Relaxed crystal structures

Y5Ag2Bi (I4/mcm), relaxed in r2SCAN:
{"group": "I4/mcm", "cell": {"a": 8.164, "c": 13.193}, "sites": [["Y", "4c", 0, 0, 0], ["Y", "16l", 0.1539, 0.6539, 0.1446], ["Ag", "8h", 0.365, 0.865, 0], ["Bi", "4a", 0, 0, 0.25]]}

Na6HgBi5 (Cmmm), relaxed in r2SCAN:
{"group": "Cmmm", "cell": {"a": 4.79, "b": 14.413, "c": 9.661}, "sites": [["Na", "4k", 0, 0, 0.2512], ["Na", "8n", 0, 0.3306, 0.2483], ["Hg", "2b", 0.5, 0, 0], ["Bi", "2c", 0.5, 0, 0.5], ["Bi", "4i", 0, 0.1625, 0], ["Bi", "4j", 0, 0.1676, 0.5]]}

K2SnBi (Pbcm), relaxed in r2SCAN:
{"group": "Pbcm", "cell": {"a": 6.846, "b": 13.496, "c": 6.469}, "sites": [["K", "4d", 0.1104, 0.1667, 0.25], ["K", "4d", 0.3392, 0.4909, 0.25], ["Sn", "4c", 0.5907, 0.25, 0], ["Bi", "4d", 0.1609, 0.8945, 0.25]]}

K2SnBi (P21/m), relaxed in r2SCAN:
{"group": "P2_1/m", "cell": {"a": 13.384, "b": 6.616, "c": 6.823, "beta": 89.9}, "sites": [["K", "2e", 0.1666, 0.25, 0.1066], ["K", "2e", 0.6672, 0.25, 0.8771], ["K", "2e", 0.4984, 0.25, 0.3424], ["K", "2e", 0.9843, 0.25, 0.6629], ["Sn", "4f", 0.2463, 0.0212, 0.5928], ["Bi", "2e", 0.8904, 0.25, 0.1655], ["Bi", "2e", 0.3966, 0.25, 0.842]]}

K3Tl3Bi2 (Cmcm), relaxed in r2SCAN:
{"group": "Cmcm", "cell": {"a": 5.188, "b": 12.957, "c": 18.193}, "sites": [["K", "4c", 0, 0.1416, 0.25], ["K", "8f", 0, 0.4264, 0.1044], ["Tl", "4c", 0, 0.8649, 0.25], ["Tl", "8f", 0, 0.1354, 0.0284], ["Bi", "8f", 0, 0.2859, 0.6173]]}

K3Tl3Bi2 (Cmcm), relaxed in r2SCAN:
{"group": "Cmcm", "cell": {"a": 11.981, "b": 10.106, "c": 10.808}, "sites": [["K", "4c", 0, 0.6677, 0.25], ["K", "8e", 0.2299, 0, 0], ["Tl", "4c", 0, 0.0319, 0.25], ["Tl", "8f", 0, 0.3324, 0.4233], ["Bi", "8g", 0.1895, 0.246, 0.25]]}

K3In3Bi2 (Cmcm), relaxed in r2SCAN:
{"group": "Cmcm", "cell": {"a": 11.992, "b": 9.416, "c": 10.912}, "sites": [["K", "4c", 0, 0.6799, 0.25], ["K", "8e", 0.2088, 0, 0], ["In", "4c", 0, 0.0558, 0.25], ["In", "8f", 0, 0.3494, 0.4277], ["Bi", "8g", 0.1849, 0.2875, 0.25]]}

Rb3Tl3Bi2 (Cmcm), relaxed in r2SCAN:
{"group": "Cmcm", "cell": {"a": 5.316, "b": 13.606, "c": 18.282}, "sites": [["Rb", "4c", 0, 0.1357, 0.25], ["Rb", "8f", 0, 0.4298, 0.1021], ["Tl", "4c", 0, 0.8575, 0.25], ["Tl", "8f", 0, 0.1418, 0.0299], ["Bi", "8f", 0, 0.2826, 0.6155]]}

Rb3Tl3Bi2 (Cmcm), relaxed in r2SCAN:
{"group": "Cmcm", "cell": {"a": 12.301, "b": 10.482, "c": 11.172}, "sites": [["Rb", "4c", 0, 0.6744, 0.25], ["Rb", "8e", 0.2283, 0, 0], ["Tl", "4c", 0, 0.0457, 0.25], ["Tl", "8f", 0, 0.3368, 0.4168], ["Bi", "8g", 0.1841, 0.25, 0.25]]}
